Relaxed surfaces of MgZnO2 (I-42d)

Miller indices refer to the conventional cell with roughly a = 4.6 Å, c = 9.1 Å. A slab's termination, or an adsorbate's site, needn't be the most stable one. Unless it was free, the lattice is the bulk crystal's, which may come from another functional.

A (110) slab (8 Mg, 16 O and 8 Zn atoms), relaxed in r2SCAN:
32
Lattice="5.5932 0 0 -1.9067 5.2582 0 0 0 25.5762" pbc="T T F"
O 2.831 1.953 7.21
O -0.931 4.534 7.179
Mg 4.557 2.663 7.287
Zn 2.595 0.138 7.415
O 0.021 1.953 8.745
Mg 1.856 2.644 8.743
Zn 3.693 5.233 8.732
O 1.833 4.596 8.794
Mg 2.81 0.001 10.407
O 2.789 1.967 10.36
Zn -0.934 2.618 10.376
O -0.947 4.596 10.386
O -0.004 1.954 11.989
Zn 1.86 2.625 11.973
O 1.85 4.604 11.989
Mg -1.887 5.246 11.984
O 2.804 1.975 13.587
Mg -0.933 2.617 13.592
O -0.957 4.583 13.587
Zn 0.906 5.254 13.603
O 0.006 1.967 15.19
Mg 1.857 2.63 15.169
O 1.835 4.596 15.216
Zn -1.887 5.247 15.201
Mg 2.809 0.015 16.833
O 2.786 1.967 16.782
Zn 4.647 2.603 16.844
O -0.932 4.582 16.831
Zn 1.641 2.767 18.161
Mg 5.511 0.034 18.289
O 0.022 1.905 18.397
O 1.878 4.582 18.366

A (102) slab (14 Mg, 28 O and 14 Zn atoms), relaxed in r2SCAN:
56
Lattice="4.5409 0 0 0 12.8987 0 0 0 24.0119" pbc="T T F"
O 1.181 3.235 7.16
O 1.214 6.435 7.153
O 1.203 9.647 7.237
O 1.198 12.891 7.225
Mg 2.163 4.825 7.276
Mg 2.159 8.044 7.312
Zn 2.053 1.621 7.399
Zn 2.063 11.268 7.43
Zn 0.017 3.231 8.736
O 3.422 4.84 8.749
Zn 0.049 6.441 8.717
Mg 4.523 0.005 8.753
O 3.423 1.619 8.795
O 3.443 8.052 8.763
Mg 0.009 9.663 8.773
O 3.447 11.28 8.809
O 1.14 0.025 10.378
Mg 2.283 1.627 10.41
O 1.166 3.243 10.383
Mg 2.298 4.852 10.379
O 1.158 6.451 10.386
Zn 2.292 8.071 10.399
O 1.139 9.682 10.404
Zn 2.276 11.301 10.427
Zn 0.024 0.026 12.013
O 3.414 1.64 12.006
Zn 0.024 3.253 11.999
O 3.426 4.873 11.982
Mg 0.024 6.477 11.99
O 3.441 8.089 12.006
Mg 0.024 9.701 12.022
O 3.426 11.305 12.03
O 1.166 0.036 13.629
Mg 2.283 1.652 13.602
O 1.14 3.254 13.634
Zn 2.276 4.877 13.585
O 1.139 6.497 13.608
Zn 2.292 8.107 13.613
O 1.158 9.727 13.626
Mg 2.298 11.326 13.633
O 3.423 1.661 15.217
O 3.447 4.899 15.202
Mg 0.009 6.515 15.239
O 3.443 8.126 15.249
Zn 0.017 0.049 15.276
Mg 4.523 3.275 15.259
Zn 0.049 9.738 15.295
O 3.422 11.339 15.263
Zn 2.053 1.659 16.613
Zn 2.063 4.91 16.582
Mg 2.159 8.134 16.7
Mg 2.163 11.354 16.736
O 1.198 3.288 16.787
O 1.203 6.532 16.775
O 1.181 0.045 16.851
O 1.214 9.743 16.859

A (112) slab (8 Mg, 16 O and 8 Zn atoms), relaxed in r2SCAN with the first 12 atoms held:
32
Lattice="5.5932 0 0 0 6.4218 0 0 0 24.8364" pbc="T T F"
Mg 0 0 10.454
Mg 2.797 1.605 10.454
Zn 0 3.211 10.454
Zn 2.797 4.816 10.454
O 2.818 1.615 12.418
O 0.011 3.22 12.433
O 2.807 4.807 12.433
O 0.021 6.413 12.418
Zn 3.75 0 13.083
Zn 0.953 1.605 13.083
Mg 3.75 3.211 13.083
Mg 0.953 4.816 13.083
O 3.749 0.016 7.255
O 3.745 3.249 7.265
O 0.922 4.833 7.251
Mg 4.7 4.835 7.739
Mg 1.961 3.392 7.805
Zn 4.296 1.638 7.902
Zn 2.041 6.133 7.872
O 1.853 3.173 9.749
O 1.85 0.029 9.811
O 4.667 1.595 9.828
O 4.652 4.826 9.798
O 3.459 0.011 15.045
O 0.93 1.637 15.026
O 0.972 4.682 14.986
O 3.874 3.191 15.256
Zn 1.984 3.157 15.361
Mg 4.717 1.364 15.817
Zn 4.704 4.963 15.832
Mg 1.589 6.355 15.797
O 5.525 6.342 16.887

A (103) slab (20 Mg, 40 O and 20 Zn atoms), relaxed in r2SCAN with the first 30 atoms held:
80
Lattice="8.5161 0 0 2.4212 8.753 0 0 0 26.9886" pbc="T T F"
O 6.13 1.851 11.277
O 7.34 6.228 11.277
Zn 7.347 0.323 11.594
Zn 8.558 4.7 11.594
O 0.668 0.993 11.904
O 1.878 5.37 11.904
Mg 3.089 3.857 12.227
Mg 4.3 8.233 12.227
O 3.701 0.141 12.544
O 4.912 4.517 12.544
Mg 6.137 3.014 12.861
Mg 7.347 7.39 12.861
O 7.953 3.689 13.185
O 9.163 8.066 13.185
Zn 0.668 2.171 13.494
Zn 1.878 6.547 13.494
O 2.498 2.856 13.811
O 3.708 7.232 13.811
Zn 3.715 1.328 14.128
Zn 4.926 5.704 14.128
O 5.552 1.998 14.437
O 6.763 6.374 14.437
Mg 6.763 0.485 14.761
Mg 7.973 4.862 14.761
O 8.586 1.145 15.078
O 9.796 5.522 15.078
Mg 2.505 4.019 15.395
Mg 3.715 8.395 15.395
O 3.11 0.318 15.718
O 4.321 4.694 15.718
Mg 2.222 0.759 7.22
O 3.508 2.137 7.42
O 5.176 7.637 7.38
Mg 5.902 5.884 7.849
Mg 4.914 0.994 7.958
O 6.671 1.621 8.149
O 7.771 6.049 8.153
Zn 9.075 4.817 8.614
O 2.386 5.079 8.748
Zn 7.861 0.366 8.781
O 1.181 0.793 8.835
Zn 3.549 3.56 8.785
O 5.388 4.452 9.169
Zn 4.923 8.065 9.281
O 6.77 8.737 9.51
Mg 6.633 2.944 9.598
Mg 7.943 7.21 9.707
O 8.472 3.518 9.992
O 9.781 7.796 10.048
Mg 1.253 2.082 10.326
Mg 2.511 6.28 10.264
O 3.077 2.706 10.626
O 4.284 6.992 10.705
Zn 5.53 5.46 10.918
Zn 4.291 1.229 11.02
Zn 5.578 3.216 15.973
Zn 6.725 7.499 16.058
O 8.576 8.155 16.259
O 7.372 3.899 16.399
Zn 8.568 2.374 16.685
Zn 9.767 6.651 16.713
O 1.899 2.985 16.974
O 3.127 7.346 16.962
Mg 3.135 1.51 17.307
Mg 4.416 5.915 17.354
O 4.97 2.115 17.479
Mg 6.195 0.591 17.732
O 6.253 6.57 17.802
O 8.005 1.215 18.238
Mg 7.402 4.924 18.178
O 9.164 5.65 18.245
Zn 2 4.413 18.325
Zn 3.316 8.694 18.317
O 2.596 0.425 18.848
O 3.745 4.798 18.804
Zn 4.999 3.467 18.908
Zn 6.561 8.088 19.08
O 6.743 3.605 19.547
O 5.692 0.283 19.588
Mg 6.98 1.741 19.83
